Relaxed crystal structures

Y5Cd4 (I4/mmm), relaxed in r2SCAN:
{"group": "I4/mmm", "cell": {"a": 3.748, "c": 34.563}, "sites": [["Y", "2a", 0, 0, 0], ["Y", "4e", 0, 0, 0.1074], ["Y", "4e", 0, 0, 0.2153], ["Cd", "4e", 0, 0, 0.4464], ["Cd", "4e", 0, 0, 0.3375]]}

YCd (Cmcm), relaxed in r2SCAN:
{"group": "Cmcm", "cell": {"a": 3.744, "b": 11.924, "c": 4.809}, "sites": [["Y", "4c", 0, 0.1554, 0.25], ["Cd", "4c", 0, 0.4269, 0.25]]}
